Relaxed point defects in As3P2In5 (Imm2)

Each is one defect in a periodic cell, named by the atoms that it adds and removes. Nearby atoms may have rearranged, and its site needn't be the most stable one. Unless it was free, the lattice is the bulk crystal's, which may come from another functional.

One interstitial P atom (As15In25P11, charge -2, atomic moments summing to 0.5 μB), loosely relaxed in r2SCAN:
51
Lattice="-8.5195 0 6.0282 2.1299 10.6519 3.0141 -4.2597 0 -12.0564" pbc="T T T"
In -4.255 2.137 -10.581
P -6.368 2.204 -9.14
In -6.434 0.139 -7.674
In -2.685 8.516 -7.572
In -6.482 4.181 -7.492
As -4.325 0.05 -6.051
As -4.24 4.213 -6.094
P -4.575 8.586 -5.964
As -8.498 4.526 -5.861
In -8.505 2.167 -4.692
In -4.122 6.424 -4.651
In -4.275 2.132 -4.481
In -8.41 7.431 -3.669
As -1.948 6.35 -3.167
P -6.419 2.012 -3.099
P -10.626 2.071 -3.142
P -2.141 2.103 -3.078
As -6.186 6.173 -3.075
As -6.314 10.614 -3.068
As -10.736 6.392 -3.015
In -10.755 0.04 -1.585
In -2.152 0.024 -1.581
In -6.402 4.036 -1.6
In -10.676 4.123 -1.65
In -2.12 4.218 -1.625
In -2.043 8.479 -1.623
P -8.094 9.18 -1.619
In -6.109 7.818 -1.035
As -8.546 4.195 -0.101
As -4.251 4.252 -0.068
As 0.019 4.256 -0.093
P -0.016 8.567 -0.05
P -3.963 8.473 0.064
P -9.287 8.574 0.145
In -8.268 6.48 1.209
In -0.002 6.438 1.371
In -4.257 10.611 1.418
In -8.533 2.102 1.483
In -4.243 2.142 1.503
In -4.146 6.385 1.523
P -6.393 2.244 2.924
As -6.423 10.594 2.94
As -6.319 6.421 3.01
As -2.16 10.632 3.013
As -2.049 6.359 3.055
In -6.285 0.193 4.415
In -6.246 4.253 4.532
In -6.399 8.514 4.599
In -2.334 8.486 4.578
As -8.541 -0.001 5.96
P -4.35 8.649 6.103

One interstitial As atom (As16In25P10, charge +1), relaxed in r2SCAN:
51
Lattice="-8.5195 0 6.0282 2.1299 10.6519 3.0141 -4.2597 0 -12.0564" pbc="T T T"
As -4.382 0.064 -11.764
In -4.318 2.272 -10.336
P -6.484 2.152 -8.964
In -2.239 4.3 -7.552
In -6.558 0.026 -7.538
In -6.456 4.212 -7.45
In -2.313 8.499 -7.275
As -4.394 0.018 -6.001
As -4.318 4.306 -5.945
As -8.581 4.364 -5.918
P -4.453 8.536 -5.916
As -8.502 0.081 -5.669
In -4.295 2.144 -4.451
In -8.577 6.659 -4.492
In -4.361 6.457 -4.438
In -8.578 2.31 -4.287
P -2.128 2.113 -3.06
As -8.561 9.737 -3.144
P -6.393 2.149 -2.963
As -2.177 6.426 -2.988
As -10.737 6.497 -2.986
P -10.725 2.177 -2.91
As -6.472 6.48 -2.912
In -2.042 0.006 -1.615
In -2.128 4.201 -1.596
In -10.756 0.027 -1.503
In -6.364 0.039 -1.513
In -6.429 4.241 -1.523
In -2.153 8.54 -1.431
In -6.324 8.495 -1.204
As -8.604 4.317 -0.065
As -4.25 4.312 -0.073
P 0.02 8.558 -0.06
As -8.557 0.011 -0.041
As -4.17 0.019 -0.029
As -0.027 4.234 -0.019
P -4.179 8.534 0.137
P -8.593 8.578 0.064
In -8.606 2.19 1.431
In -4.185 2.201 1.446
In 0.008 6.45 1.388
In -8.616 6.444 1.455
In -4.247 6.403 1.52
P -6.4 2.256 2.787
As -6.466 6.244 2.917
As -2.082 6.27 2.957
In -6.529 8.414 4.333
In -2.055 8.433 4.38
In -6.387 4.143 4.543
P -4.309 8.3 5.569
In -4.29 10.575 6.542

One interstitial As atom (As16In25P10, charge -1), loosely relaxed in r2SCAN:
51
Lattice="-8.5195 0 6.0282 2.1299 10.6519 3.0141 -4.2597 0 -12.0564" pbc="T T T"
In -4.604 2.107 -10.582
P -6.587 2.095 -9.029
In -6.412 4.218 -7.64
In -2.135 8.567 -7.499
As -4.24 4.237 -6.145
As -8.512 4.318 -6.085
P -4.272 8.553 -6.053
As -8.578 0.077 -5.943
In -4.286 6.411 -4.639
In -8.525 6.483 -4.58
In -4.078 2.142 -4.543
In -8.187 2.31 -4.464
In -4.381 10.624 -4.548
As -11.017 0.975 -3.737
As -2.179 6.329 -3.058
As -10.683 6.483 -3.085
P -6.097 2.119 -3.028
P -2.059 2.065 -3.033
As -6.392 6.385 -3.048
As -2.273 10.596 -2.948
P -9.595 2.246 -2.402
In -6.484 0.006 -1.604
In -2.159 4.161 -1.562
In -10.569 4.359 -1.585
In -6.376 4.186 -1.549
In -2.23 8.426 -1.468
In -6.442 8.514 -1.462
P -0.065 8.493 -0.106
As -4.264 4.269 0.014
As -0.053 4.254 0
P -8.544 8.239 -0.016
P -4.326 8.509 0.003
As -8.467 4.227 0.052
In -0.037 6.466 1.43
In -0.159 10.562 1.358
In -8.521 2.036 1.477
In -4.371 2.123 1.527
In -4.311 6.438 1.507
In -8.786 10.291 1.489
In -8.462 6.295 1.576
As -6.523 10.576 2.923
As 1.923 10.613 2.893
P -6.455 2.054 2.996
As -2.146 6.431 2.997
As -2.234 10.644 2.985
As -6.372 6.355 3.133
In -6.425 4.105 4.504
In -6.46 0.02 4.559
In -2.147 8.546 4.574
In -6.367 8.553 4.587
P -4.254 8.594 6.049

One interstitial As atom (As16In25P10, charge -3), loosely relaxed in r2SCAN:
51
Lattice="-8.5195 0 6.0282 2.1299 10.6519 3.0141 -4.2597 0 -12.0564" pbc="T T T"
In -4.181 2.102 -10.66
P -6.152 1.988 -9.027
In -6.446 4.104 -7.657
In -2.231 8.644 -7.489
As -8.56 4.217 -6.085
As -4.346 4.255 -6.063
As -8.479 0.006 -5.986
As -4.177 0.002 -5.97
P -4.324 8.524 -6.005
In -8.662 6.433 -4.624
In -4.304 6.431 -4.563
In -8.534 2.134 -4.469
In -4.17 10.601 -4.471
In -4.328 2.165 -4.428
P -2.163 2.147 -3.145
As -6.507 6.486 -3.106
As -10.436 10.623 -3.148
P -10.649 2.134 -3.046
P -6.446 2.185 -2.998
As -2.194 6.363 -2.978
As -10.747 6.456 -2.999
In -1.965 0.073 -1.624
In -10.743 4.233 -1.597
In -6.476 4.343 -1.611
In -10.602 0.055 -1.547
In -6.339 0.07 -1.541
In -2.065 4.1 -1.528
In -6.46 8.545 -1.448
In -2.126 8.511 -1.446
As -8.634 4.352 -0.079
As -4.327 4.472 -0.132
P -4.293 8.662 -0.053
As -8.469 0.094 0.002
As 0.08 4.356 -0.024
P -8.588 8.594 0.003
P -0.005 8.566 -0.024
In -4.343 6.589 1.421
In -8.261 2.254 1.518
In -8.604 6.494 1.456
In -0.076 6.476 1.456
As -5.593 3.292 1.629
In -4.123 1.249 2.032
As -1.997 10.464 2.853
As -2.216 6.315 2.966
As -6.471 6.487 2.982
In -5.791 0.104 3.933
P -7.57 1.885 3.926
In -6.305 4.092 4.235
In -2.172 8.412 4.521
In -6.438 8.578 4.518
P -4.317 8.477 5.939

One interstitial As atom (As16In25P10, charge +2, atomic moments summing to 0.5 μB), loosely relaxed in r2SCAN:
51
Lattice="-8.5195 0 6.0282 2.1299 10.6519 3.0141 -4.2597 0 -12.0564" pbc="T T T"
In -4.271 2.15 -10.489
P -6.384 2.108 -9.048
In -6.371 0.041 -7.566
In -6.376 4.182 -7.589
In -2.328 8.628 -7.52
As -8.526 0.053 -6.05
As -8.52 4.182 -6.072
As -4.294 4.24 -5.998
P -4.341 8.585 -5.997
In -8.569 6.398 -4.735
In -4.117 6.467 -4.639
In -8.508 2.135 -4.434
In -4.251 2.11 -4.45
P -10.658 2.114 -3.035
P -6.383 2.057 -3.018
P -2.135 2.083 -3.018
As -6.328 6.301 -3.036
As -10.742 6.363 -3.039
As -2.12 10.642 -3.021
As -2.15 6.369 -2.945
As -8.422 6.975 -1.798
In -2.15 0.006 -1.533
In -10.621 0.109 -1.497
In -6.376 4.083 -1.486
In -2.152 4.137 -1.525
In -10.692 4.16 -1.511
In -2.07 8.53 -1.454
In -6.111 8.673 -1.467
As -4.25 0.005 0.034
As -0.007 0.052 -0.014
As -8.539 4.226 0.024
As -4.258 4.23 0.032
As -0.011 4.254 -0.007
P -8.546 8.508 0.041
P 0.021 8.579 -0.007
P -4.148 8.532 0.071
In -0.12 6.464 1.383
In -4.278 6.403 1.5
In -4.231 10.649 1.508
In -8.52 2.1 1.587
In -4.263 2.117 1.592
In -8.526 6.386 1.572
P -6.398 2.062 3.021
As -2.15 6.385 3.033
As -6.373 10.634 3.022
As -6.385 6.365 3.054
In -6.411 4.146 4.478
In -6.396 8.505 4.564
In -2.161 8.514 4.557
P -4.274 8.549 6.002
In -4.278 10.608 7.495

One interstitial As atom (As16In25P10, charge -2, atomic moments summing to 0.5 μB), loosely relaxed in r2SCAN:
51
Lattice="-8.5195 0 6.0282 2.1299 10.6519 3.0141 -4.2597 0 -12.0564" pbc="T T T"
In -4.173 2.12 -10.686
P -6.18 1.974 -9.056
In -6.419 4.093 -7.663
In -2.187 8.568 -7.483
As -8.538 4.226 -6.103
As -4.323 4.256 -6.076
As -8.424 0.006 -6.018
As -4.161 0.005 -5.979
P -4.296 8.51 -6.025
In -8.626 6.436 -4.628
In -4.293 6.424 -4.565
In -8.54 2.141 -4.49
In -4.355 2.168 -4.451
In -4.115 10.584 -4.509
P -10.656 2.129 -3.066
P -2.213 2.149 -3.121
As -6.483 6.475 -3.099
As -10.456 10.575 -3.105
P -6.457 2.177 -3.004
As -10.727 6.437 -3.032
As -2.186 6.375 -2.983
In -10.597 0.051 -1.57
In -1.962 0.074 -1.613
In -10.723 4.23 -1.61
In -6.451 4.326 -1.602
In -6.324 0.079 -1.522
In -2.077 4.129 -1.527
In -6.427 8.542 -1.459
In -2.122 8.519 -1.446
As -8.624 4.365 -0.082
As -4.319 4.433 -0.094
As -8.477 0.098 -0.01
As 0.083 4.363 -0.048
P -8.557 8.59 -0.008
P -0.002 8.583 -0.016
P -4.274 8.671 -0.041
In -0.069 6.478 1.445
In -4.331 6.585 1.41
In -8.425 2.249 1.502
In -8.59 6.501 1.462
As -5.695 3.278 1.639
In -4.194 1.296 2.065
As -1.994 10.477 2.912
As -2.203 6.303 2.954
As -6.451 6.532 2.978
P -7.553 1.975 3.867
In -6.036 0.01 4.182
In -6.269 4.161 4.224
In -2.138 8.383 4.511
In -6.434 8.606 4.527
P -4.285 8.478 5.927

One interstitial In atom (As15In26P10, charge +3), relaxed in r2SCAN:
51
Lattice="-8.5195 0 6.0282 2.1299 10.6519 3.0141 -4.2597 0 -12.0564" pbc="T T T"
In -4.29 2.139 -10.496
P -6.395 2.106 -9.053
In -6.393 0.039 -7.566
In -6.406 4.182 -7.6
In -2.268 8.667 -7.494
As -8.527 4.227 -6.06
As -8.528 0.063 -6.047
As -4.324 4.246 -6
P -4.324 8.59 -6.011
In -8.515 6.461 -4.745
In -4.109 6.469 -4.662
In -4.247 2.106 -4.47
In -8.512 2.151 -4.461
P -10.662 2.066 -3.068
P -6.384 2.064 -3.051
P -2.142 2.106 -3.021
As -10.674 6.391 -3.013
As -6.353 6.394 -3.047
As -2.146 10.641 -3.016
As -2.176 6.387 -2.929
In -6.355 0.007 -1.539
In -2.153 0.01 -1.539
In -10.655 0.075 -1.484
In -10.772 4.064 -1.534
In -6.257 4.073 -1.542
In -2.12 4.154 -1.518
In -8.5 6.393 -1.51
In -6.238 8.655 -1.471
In -2.111 8.549 -1.436
As -4.256 0.018 0.01
As -0.009 0.062 -0.038
As -8.531 4.222 0.02
As -4.22 4.266 0.045
As 0.015 4.252 0.004
P -8.53 8.526 -0.018
P -4.209 8.558 0.032
P 0.019 8.585 -0.011
In -0.138 6.469 1.361
In -4.236 6.464 1.476
In -4.252 2.121 1.566
In -8.512 1.986 1.653
In -8.526 6.455 1.678
P -6.375 2.108 3.01
As -6.333 6.39 3.049
As -2.124 6.4 3.043
As -6.372 10.634 2.987
In -6.39 0.006 4.478
In -6.4 4.182 4.48
In -2.151 8.542 4.548
In -6.392 8.524 4.568
P -4.267 8.603 5.989

One interstitial In atom (As15In26P10, charge +1), relaxed in r2SCAN:
51
Lattice="-8.5195 0 6.0282 2.1299 10.6519 3.0141 -4.2597 0 -12.0564" pbc="T T T"
In -4.183 2.13 -10.512
P -6.191 2.099 -8.91
In -6.35 4.239 -7.517
In -2.116 8.526 -7.502
P -4.244 8.571 -6.066
As -12.774 0.008 -6.027
As -8.524 0.06 -6.046
As -8.524 4.269 -6.048
As -4.232 4.274 -5.988
In -8.598 6.476 -4.631
In -4.189 6.498 -4.592
In -4.328 2.129 -4.471
In -8.505 2.163 -4.473
In -4.23 10.593 -4.514
As -6.408 6.574 -3.184
P -10.618 2.103 -3.022
P -6.417 2.096 -2.991
As -10.655 6.391 -3.008
As -2.098 6.37 -3.026
As -2.12 10.637 -2.976
P -2.312 2.088 -2.884
In -6.396 4.449 -1.738
In -10.672 0.003 -1.554
In -10.665 4.187 -1.558
In -2.141 4.226 -1.493
In -2.074 8.482 -1.478
In -6.445 8.58 -1.5
P -4.273 8.366 -0.133
In -6.392 2.114 0.028
As -4.281 4.245 0.025
As -8.523 4.269 -0.02
As 0.004 4.258 0.009
P -0.004 8.54 0.019
P -8.527 8.559 -0.009
In -4.274 10.4 1.301
In -4.277 6.409 1.52
In 0.007 6.445 1.476
In -8.497 6.459 1.452
In -0.019 10.591 1.529
In -8.783 2.148 1.717
In -4 2.123 1.745
P -6.4 2.11 2.98
As -6.408 6.396 3.035
As -2.126 6.387 3.015
As -2.158 10.628 3.045
As -6.413 10.651 3.011
In -6.4 0.015 4.469
In -6.401 4.183 4.478
In -6.408 8.523 4.582
In -2.14 8.492 4.588
P -4.279 8.581 6.002

One interstitial In atom (As15In26P10, charge +2, atomic moments summing to 0.6 μB), relaxed in r2SCAN:
51
Lattice="-8.5195 0 6.0282 2.1299 10.6519 3.0141 -4.2597 0 -12.0564" pbc="T T T"
In -4.282 2.149 -10.501
P -6.393 2.111 -9.055
In -6.386 0.037 -7.57
In -6.393 4.188 -7.597
In -2.239 8.653 -7.508
As -8.517 4.23 -6.055
As -8.519 0.048 -6.04
As -4.273 0.008 -6.027
As -4.298 4.248 -6.014
P -4.3 8.599 -6.031
In -8.519 6.457 -4.71
In -4.136 6.477 -4.662
In -8.514 2.147 -4.462
In -4.258 2.118 -4.463
P -10.659 2.078 -3.06
As -10.725 6.401 -3.06
As -6.312 6.394 -3.07
P -6.392 2.072 -3.034
P -2.153 2.091 -3.012
As -2.165 6.388 -2.958
In -6.372 0.003 -1.528
In -2.156 -0.001 -1.538
In -10.654 0.067 -1.495
In -10.741 4.094 -1.542
In -6.28 4.095 -1.531
In -2.121 4.158 -1.538
In -8.511 6.392 -1.509
In -2.116 8.546 -1.456
In -6.256 8.628 -1.46
As -4.26 0.014 0.014
As -4.219 4.263 0.036
As -0.001 4.261 -0.007
P -8.523 8.571 0.012
P -4.207 8.558 0.031
P 0.002 8.581 -0.024
As -8.519 4.181 0.061
In -0.132 6.474 1.374
In -4.252 6.46 1.475
In -4.255 2.125 1.57
In -8.519 2.003 1.651
In -8.512 6.458 1.65
P -6.373 2.093 3.022
As -2.145 6.401 3.034
As -6.383 10.63 3.008
As -6.34 6.377 3.058
In -6.398 4.168 4.49
In -6.392 8.514 4.572
In -2.144 8.536 4.553
As -8.524 0.063 5.99
P -4.263 8.59 5.995
In -4.25 10.648 7.498

P in place of one In atom (As15In24P11, charge +2), relaxed in r2SCAN:
50
Lattice="-8.5195 0 6.0282 2.1299 10.6519 3.0141 -4.2597 0 -12.0564" pbc="T T T"
In -4.316 2.204 -10.532
P -6.377 2.097 -9.023
In -6.336 4.163 -7.503
In -2.19 8.484 -7.514
As -4.194 4.23 -5.952
As -8.513 4.264 -6.047
P -4.249 8.526 -6
In -8.481 6.466 -4.603
In -8.541 2.135 -4.496
In -4.244 6.438 -4.488
In -4.292 10.637 -4.549
In -4.277 2.05 -4.439
P -10.688 2.078 -3.078
P -6.416 2.116 -3.028
As -10.614 6.383 -3.04
As -6.407 6.373 -2.997
As -6.453 10.65 -3.019
As -2.128 10.626 -3.026
P -2.121 1.86 -2.861
As -2.1 6.365 -2.942
P -2.111 0.002 -1.561
In -10.662 4.159 -1.575
In -2.125 4.146 -1.468
In -6.429 4.176 -1.516
In -6.42 8.507 -1.475
In -2.16 8.547 -1.419
As -0.19 0.015 -0.163
P -8.566 8.568 -0.056
As -8.482 0.011 -0.047
As -8.572 4.233 0.031
As -4.287 4.294 0.007
As 0.046 4.333 -0.025
P -4.289 8.53 -0.006
P 0.013 8.819 0.16
In -8.564 6.47 1.44
In -8.52 10.645 1.433
In -4.216 10.65 1.39
In -4.173 2.169 1.525
In -4.287 6.475 1.519
In 0.01 6.513 1.526
In -8.492 2.073 1.564
P -6.343 2.099 2.947
As -1.923 10.644 2.865
As -2.128 6.346 3.025
As -6.454 6.447 3.034
In -6.401 0.005 4.398
In -6.348 4.202 4.429
In -2.038 8.471 4.539
In -6.353 8.596 4.575
P -4.207 8.569 5.958

P in place of one In atom (As15In24P11, charge +1, atomic moments summing to 0.6 μB), loosely relaxed in r2SCAN:
50
Lattice="-8.5195 0 6.0282 2.1299 10.6519 3.0141 -4.2597 0 -12.0564" pbc="T T T"
In -4.298 2.18 -10.53
P -6.384 2.105 -9.035
In -6.344 4.178 -7.528
In -2.172 8.516 -7.521
As -4.21 4.233 -5.967
As -8.511 4.265 -6.043
P -4.255 8.538 -6.02
In -8.5 6.464 -4.583
In -4.278 10.643 -4.56
In -8.53 2.132 -4.49
In -4.248 6.449 -4.517
In -4.259 2.062 -4.435
P -10.673 2.084 -3.061
P -6.405 2.107 -3.025
As -10.635 6.39 -3.029
As -6.401 6.381 -3.002
As -2.112 6.361 -2.967
As -2.128 10.632 -3.025
As -6.428 10.65 -3.02
P -2.114 1.893 -2.883
In -10.659 4.169 -1.569
In -2.122 4.14 -1.494
In -6.411 4.178 -1.527
In -6.401 8.514 -1.465
In -2.133 8.53 -1.435
As -4.127 0.014 -0.084
As -0.14 0.026 -0.13
As -8.493 0.005 -0.029
As -8.554 4.236 0.016
As -4.273 4.276 0.006
As 0.034 4.318 -0.017
P -4.266 8.542 -0.007
P -8.55 8.568 -0.044
P 0.022 8.74 0.089
In -8.555 6.465 1.439
In -8.515 10.647 1.446
In -4.219 10.65 1.433
P 0.015 10.63 1.444
In -4.218 2.15 1.546
In -4.275 6.467 1.495
In 0.005 6.519 1.492
In -8.512 2.088 1.57
P -6.37 2.103 2.976
As -6.435 6.421 3.015
As -2.126 6.372 3.022
In -6.402 -0.001 4.426
In -6.363 4.2 4.447
In -2.08 8.511 4.542
In -6.369 8.559 4.568
P -4.232 8.558 5.982

In in place of one P atom (As15In26P9, charge -2), loosely relaxed in r2SCAN:
50
Lattice="-8.5195 0 6.0282 2.1299 10.6519 3.0141 -4.2597 0 -12.0564" pbc="T T T"
As -4.244 0.009 -11.993
In -4.22 2.097 -10.451
P -6.43 2.121 -9.087
In -6.42 0.028 -7.624
In -6.449 4.17 -7.568
In -2.12 8.491 -7.492
As -4.325 0.032 -6.08
As -4.281 4.243 -6.082
P -4.246 8.556 -6.055
As -8.53 -0.001 -6.026
As -8.553 4.248 -5.994
In -4.283 6.431 -4.623
In -8.527 2.116 -4.451
In -4.227 2.14 -4.498
In -8.523 6.465 -4.547
P -6.366 2.123 -3.056
As -2.188 6.414 -3.086
P -10.623 2.088 -2.959
P -2.123 2.187 -3.02
As -10.616 6.325 -2.955
As -6.385 6.391 -3.02
In -6.364 0.014 -1.593
In -6.379 4.192 -1.552
In -2.09 4.258 -1.58
In -2.142 0.099 -1.492
In -10.581 4.171 -1.483
In -6.451 8.515 -1.453
In -2.233 8.534 -1.506
As -4.298 0.061 0.046
As -0.016 4.196 0.045
As -4.232 4.258 -0.045
P -8.547 8.539 0.02
P -4.351 8.557 -0.038
In -0.001 8.577 -0.029
As -8.466 4.242 0.056
In -4.223 6.447 1.419
In 0.017 6.389 1.521
In -8.498 6.456 1.513
In -8.514 10.629 1.519
In -8.515 2.085 1.575
In -4.322 2.168 1.568
As -6.316 6.354 2.975
As -2.151 6.353 3.047
As -6.328 10.648 2.984
P -6.41 2.107 3.057
In -6.427 4.205 4.513
In -6.27 8.485 4.55
In -2.085 8.523 4.535
P -4.152 8.544 6.025
In -4.279 10.627 7.51

In in place of one P atom (As15In26P9, charge -1, atomic moments summing to 0.6 μB), loosely relaxed in r2SCAN:
50
Lattice="-8.5195 0 6.0282 2.1299 10.6519 3.0141 -4.2597 0 -12.0564" pbc="T T T"
In -4.24 2.057 -10.48
P -6.415 2.107 -9.083
In -6.429 0.019 -7.619
In -6.429 4.164 -7.557
In -2.124 8.459 -7.503
As -4.329 0.048 -6.074
As -4.264 4.276 -6.065
As -8.527 -0.001 -6.018
As -8.544 4.234 -6.005
P -4.226 8.552 -6.047
In -8.512 6.447 -4.561
In -4.26 6.452 -4.58
In -4.256 2.163 -4.509
In -8.529 2.115 -4.448
P -2.13 2.224 -3.053
P -10.642 2.061 -2.983
P -6.374 2.129 -3.044
As -10.607 6.305 -2.974
As -6.385 6.386 -3.02
As -2.161 6.454 -3.014
As -10.638 10.605 -3.016
In -6.386 0.025 -1.587
In -2.143 0.198 -1.521
In -10.599 4.147 -1.505
In -6.385 4.2 -1.542
In -2.104 4.273 -1.541
In -6.47 8.508 -1.467
In -2.308 8.611 -1.451
As -8.478 0.015 -0.026
As -4.277 0.017 0.005
As 0.004 4.158 0.025
As -8.486 4.261 0.043
As -4.25 4.268 -0.017
P -8.558 8.536 0.008
In 0.001 8.53 -0.032
P -4.398 8.554 -0.002
In -4.286 2.151 1.548
In 0.022 6.332 1.523
In -8.516 6.466 1.513
In -4.251 6.454 1.469
In -8.527 10.615 1.51
In -8.501 2.112 1.558
P -6.388 2.096 3.021
As -2.144 6.334 3.041
As -6.36 6.387 3.022
In -6.407 4.191 4.494
In -2.043 8.493 4.53
In -6.211 8.55 4.586
P -4.104 8.538 6.024
In -4.247 10.632 7.49

In in place of one As atom (As14In26P10, charge -2), loosely relaxed in r2SCAN:
50
Lattice="-8.5195 0 6.0282 2.1299 10.6519 3.0141 -4.2597 0 -12.0564" pbc="T T T"
In -4.241 2.133 -10.465
P -6.408 2.07 -9.023
As -2.146 10.623 -8.997
In -6.358 4.196 -7.604
In -2.096 8.5 -7.456
P -4.289 8.571 -6.07
As -8.451 4.253 -6.043
As -4.247 4.271 -6.045
In -4.282 6.488 -4.598
In -4.311 10.635 -4.559
In -8.524 2.142 -4.466
In -4.282 2.115 -4.527
In -8.541 6.427 -4.549
P -2.175 2.107 -3.103
As -2.184 6.409 -3.054
As -2.151 10.636 -3.055
P -10.614 2.046 -2.972
P -6.388 2.104 -3.031
As -10.647 6.405 -2.969
As -6.399 6.389 -3.017
As -6.422 10.641 -2.985
In -2.095 0.056 -1.575
In -10.64 4.173 -1.562
In -2.148 4.177 -1.59
In -6.424 4.188 -1.536
In -2.094 8.519 -1.481
In -6.393 8.504 -1.443
As -8.541 4.257 0.017
As -4.302 4.267 -0.039
In -0.002 4.294 0
P -8.499 8.54 0.04
P -4.234 8.563 -0.041
P 0.012 8.628 -0.005
In -4.235 6.465 1.434
In -4.225 2.129 1.515
In -8.512 6.445 1.515
In -0.008 6.519 1.477
In -8.47 10.632 1.515
In -4.246 10.65 1.452
In -8.5 2.123 1.573
P -6.332 2.056 2.956
As -6.336 6.375 2.991
As -2.15 6.442 3.046
As -6.345 10.626 3.05
As -2.109 10.65 2.978
In -6.428 0.008 4.503
In -6.353 4.135 4.469
In -6.384 8.471 4.584
In -2.181 8.543 4.578
P -4.276 8.55 6.062

In in place of one As atom (As14In26P10, charge -1, atomic moments summing to 0.6 μB), loosely relaxed in r2SCAN:
50
Lattice="-8.5195 0 6.0282 2.1299 10.6519 3.0141 -4.2597 0 -12.0564" pbc="T T T"
In -4.217 2.113 -10.423
P -6.395 2.068 -9.008
As -2.14 10.63 -8.985
In -6.411 4.185 -7.581
In -2.116 8.485 -7.474
P -4.28 8.576 -6.052
As -4.266 0.001 -6.049
As -8.549 4.242 -6.043
As -4.264 4.267 -6.041
In -4.307 6.48 -4.604
In -8.52 2.137 -4.452
In -4.263 2.129 -4.506
In -8.563 6.423 -4.549
In -4.298 10.637 -4.536
P -2.127 2.121 -3.085
As -2.167 6.463 -3.084
P -6.373 2.106 -3.025
As -10.684 6.383 -2.995
As -6.41 6.38 -3.019
As -6.414 10.646 -2.98
P -10.598 2.042 -2.947
In -2.137 4.249 -1.69
In -2.084 0.059 -1.558
In -10.642 4.175 -1.555
In -6.37 4.187 -1.539
In -6.396 8.504 -1.452
In -2.098 8.543 -1.463
As -8.505 4.254 0
As -4.211 4.269 -0.025
P -8.512 8.535 0.007
P -4.243 8.555 -0.041
P 0.012 8.638 -0.001
In 0.018 4.297 0.05
In -4.232 6.473 1.447
In -4.25 10.643 1.45
In -8.488 2.104 1.531
In -4.185 2.108 1.506
In -8.498 6.449 1.478
In -0.092 6.558 1.503
In -8.48 10.607 1.507
P -6.322 2.017 2.914
As -6.352 6.381 2.989
As -6.355 10.6 3.033
As -2.108 10.64 2.972
As -2.184 6.449 3.098
In -6.399 4.1 4.357
In -6.422 0.004 4.518
In -6.379 8.471 4.598
In -2.177 8.566 4.61
P -4.279 8.549 6.078

As in place of one In atom (As31In49P20, charge +2), relaxed in r2SCAN:
100
Lattice="2.1299 -10.6519 9.0423 8.5195 0 -12.0564 6.3896 10.6519 9.0423" pbc="T T T"
In 10.604 4.149 -7.558
In 6.395 -0.035 -7.523
As 8.505 -4.269 -6.044
As 8.545 -0.038 -5.973
In 8.473 -6.42 -4.548
In 12.781 6.453 -4.538
In 8.48 -2.197 -4.445
In 8.516 2.103 -4.438
As 10.641 -10.61 -3.023
P 6.366 -2.096 -3.016
P 10.65 2.038 -3.005
P 6.381 2.101 -3.01
As 10.661 6.352 -2.983
As 10.651 -6.29 -2.929
P 10.652 -2.261 -2.897
In 6.386 -4.202 -1.6
As 10.649 -4.207 -1.526
In 2.133 0.012 -1.545
In 6.372 0.005 -1.54
In 10.658 -0.017 -1.458
In 10.652 4.145 -1.518
In 6.408 4.183 -1.531
In 14.905 8.546 -1.453
In 10.643 -8.53 -1.391
As 8.617 -4.267 -0.065
As 12.677 -4.257 -0.066
P 8.516 -8.588 0.022
As 4.305 -4.269 0.009
As 4.253 -0.003 0.014
As 8.499 0.011 0.015
As 12.81 0.024 0.031
As 8.52 4.248 0.025
As 12.788 4.259 0.011
P 12.781 8.552 0.002
In 4.262 -6.474 1.467
In 8.566 -6.514 1.488
In 8.489 6.451 1.484
In 12.744 6.458 1.465
In 4.263 -2.137 1.559
In 8.559 -2.094 1.57
In 12.743 -2.087 1.575
In 4.27 2.112 1.581
In 8.517 2.136 1.594
In 12.792 2.165 1.598
As 6.378 -10.639 3.041
As 6.406 -6.37 2.991
P 2.132 -2.103 3.003
P 6.406 -2.127 2.988
P 10.649 -2.112 3.039
P 14.888 -2.125 3.001
P 2.133 2.076 3.025
P 6.384 2.077 3.039
P 10.653 2.092 3.024
P 14.933 2.118 3.048
As 6.34 6.377 3.037
As 10.626 6.387 3.029
As 10.652 -6.402 3.06
In 2.119 -4.196 4.464
In 6.412 -4.196 4.486
In 10.66 -4.198 4.528
In 2.133 -0.029 4.505
In 6.394 -0.036 4.501
In 10.647 0.003 4.508
In 14.888 -0.01 4.481
In 6.385 4.176 4.502
In 10.631 4.188 4.489
In 6.39 -8.495 4.579
In 10.621 8.522 4.57
P 4.249 -8.518 6.048
As 4.255 -4.26 6.006
As 8.517 -0.003 6.048
As 12.776 -0.029 6.049
As 12.763 4.23 6.047
As 4.234 4.274 6.016
As 8.513 4.265 6.044
P 8.504 8.558 6.033
As 8.519 -4.27 6.052
As 4.246 -0.035 6.068
In 4.311 -6.412 7.503
In 8.542 6.465 7.505
In 4.299 -2.186 7.604
In 12.775 -2.159 7.608
In 8.54 -2.133 7.594
In 4.247 2.131 7.583
In 8.513 2.134 7.594
In 12.773 2.097 7.606
P 6.404 -2.087 9.048
P 6.376 2.12 9.032
P 10.643 2.087 9.042
As 6.404 6.413 9.047
As 6.404 -6.411 9.064
P 10.648 -2.112 9.057
In 6.394 -4.193 10.465
In 6.406 0.025 10.513
In 10.649 -0.007 10.521
In 6.391 4.209 10.512
As 8.521 0.006 12.077
As 8.524 4.258 12.054
In 8.51 -2.133 13.621
In 8.522 2.144 13.622
